Relaxed surfaces of Al2S2Te (I41md)

Miller indices refer to the conventional cell with roughly a = 7.1 Å, c = 10.0 Å. A slab's termination, or an adsorbate's site, needn't be the most stable one. Unless it was free, the lattice is the bulk crystal's, which may come from another functional.

A (110) slab (12 Al, 12 S and 6 Te atoms), relaxed in r2SCAN+rVV10:
30
Lattice="7.1005 0 0 0.0812 7.1 0 0 0 29.144" pbc="T T F"
S 0.482 6.26 7.001
Al 0.663 4.203 7.549
Te 6.251 2.343 8.24
S 2.374 4.288 9.05
Al 1.159 6.335 9.166
S 2.699 0.764 9.585
Al 1.204 2.502 9.807
Te 6.317 6.016 10.856
Al 2.802 0.979 11.89
S 1.011 2.448 12.067
S 4.529 2.454 12.1
Al 6.34 1.02 12.268
Te 2.7 5.967 13.317
Al 4.778 2.592 14.397
S 6.198 0.777 14.553
S 6.238 4.327 14.591
Al 4.819 6.142 14.747
Te 2.659 2.417 15.827
Al 6.38 4.57 16.876
S 4.57 6.004 17.044
S 1.052 5.998 17.077
Al 2.843 4.529 17.254
Te 6.276 2.466 18.288
Al 1.245 6.052 19.337
S 2.74 4.314 19.559
Al 1.119 2.785 19.978
S 2.333 0.738 20.094
Te 6.291 5.893 20.904
Al 0.622 0.653 21.595
S 0.441 2.71 22.143

A (100) slab (12 Al, 12 S and 6 Te atoms), relaxed in r2SCAN+rVV10 with the first 16 atoms held:
30
Lattice="7.0598 0 0 0 10.0989 0 0 0 24.8496" pbc="T T F"
Te 0 1.598 10.66
Te 3.53 4.123 10.66
S 1.7 7.828 10.66
S 5.36 7.828 10.66
Al 1.992 10.084 10.66
Al 5.068 10.084 10.66
Al 0 7.559 12.198
S 3.53 0.254 12.36
S 0 5.303 12.49
Al 3.53 2.509 12.652
S 1.83 2.779 14.19
S 5.23 2.779 14.19
Al 1.538 5.034 14.19
Al 5.522 5.034 14.19
Te 3.53 6.648 14.19
Te 0 9.172 14.19
Te 1 7.553 6.776
S 2.249 3.328 6.886
Al 1.102 5.111 7.487
S 3.471 0.372 8.926
Al 2.757 2.543 8.855
S 6.812 4.97 9.171
Al 0.041 7.167 9.156
Al 3.489 2.118 15.694
S 3.777 10.019 15.679
S 0.059 5.422 15.924
Al 0.773 7.592 15.994
Al 2.427 0.062 17.363
S 1.28 8.378 17.963
Te 2.529 2.504 18.073

A (101) slab (12 Al, 12 S and 6 Te atoms), relaxed in r2SCAN+rVV10 with the first 13 atoms held:
30
Lattice="7.0598 0 0 3.5299 6.1609 0 0 0 30.9103" pbc="T T F"
S 3.53 3.466 11.385
Te 7.06 1.45 12.208
Al 3.53 5.148 12.916
S 5.23 4.487 14.331
S 8.89 4.487 14.331
S 3.53 1.369 14.384
Al 3.53 3.385 15.437
Al 1.992 0.175 15.623
Al 5.068 0.175 15.623
Te 7.06 1.497 16.548
S 7.06 5.582 17.171
Te 3.53 3.566 17.994
Al 3.53 1.103 18.702
Al 7.06 3.721 7.319
S 1.694 2.379 8.53
S 5.366 2.379 8.53
S 3.53 5.424 8.591
Al 7.06 1.313 9.605
Al 5.047 4.189 9.82
Al 9.073 4.189 9.82
Te 7.06 5.557 10.644
S 1.823 0.411 20.09
S 5.237 0.411 20.09
S 7.06 3.43 20.439
Al 7.06 5.554 21.227
Al 1.403 2.026 21.642
Al 5.656 2.026 21.642
Te 3.53 2.802 22.993
S 7.06 1.296 23.154
Te 3.53 0.014 23.727

A (114) slab (20 Al, 20 S and 10 Te atoms), relaxed in r2SCAN+rVV10 with the first 22 atoms held:
50
Lattice="9.984 0 0 4.992 11.1883 0 0 0 27.2668" pbc="T T F"
Al 8.896 2.441 11.302
Al 6.4 7.749 11.447
S 1.202 2.46 11.594
S 8.69 7.972 11.636
Te 4.992 9.734 12.251
Al 8.576 5.808 12.429
Al 11.072 11.116 12.574
S 6.286 5.827 12.721
S 3.79 0.151 12.762
Te 7.488 1.912 13.378
Al 8.896 9.175 13.555
Al 11.392 3.294 13.7
S 11.186 9.194 13.847
S 3.698 3.518 13.889
Te 9.984 5.279 14.504
Al 3.584 1.353 14.682
Al 6.08 6.661 14.827
S 1.294 1.372 14.974
S 3.79 6.885 15.015
Te 7.488 8.646 15.631
Al 3.904 4.72 15.808
Al 11.392 10.028 15.953
S 4.203 5.661 6.925
S 13.633 9.181 8.097
S 11.39 3.442 8.152
Al 3.359 4.393 8.457
Al 4.369 7.151 8.541
S 8.695 1.223 9.384
S 6.396 7.045 9.394
Al 6.475 1.148 9.633
Al 13.637 10.127 10.049
Te 4.928 2.995 10.133
Al 11.014 4.291 10.124
S 8.754 4.594 10.525
S 11.288 10.264 10.489
Te 2.787 6.092 10.691
S 6.102 4.843 16.422
S 13.606 10.41 16.566
Te 4.961 0.808 16.765
Al 13.604 8.139 16.782
Al 1.084 2.036 17.133
S 11.387 8.274 17.534
S 9.084 2.922 17.639
Te 2.534 4.38 17.977
Al 4.954 5.377 18.313
S 1.369 0.528 18.74
Al 12.743 9.717 18.661
Al 9.31 1.247 18.999
Te 5.033 7.899 18.983
Te 7.515 0.205 20.502
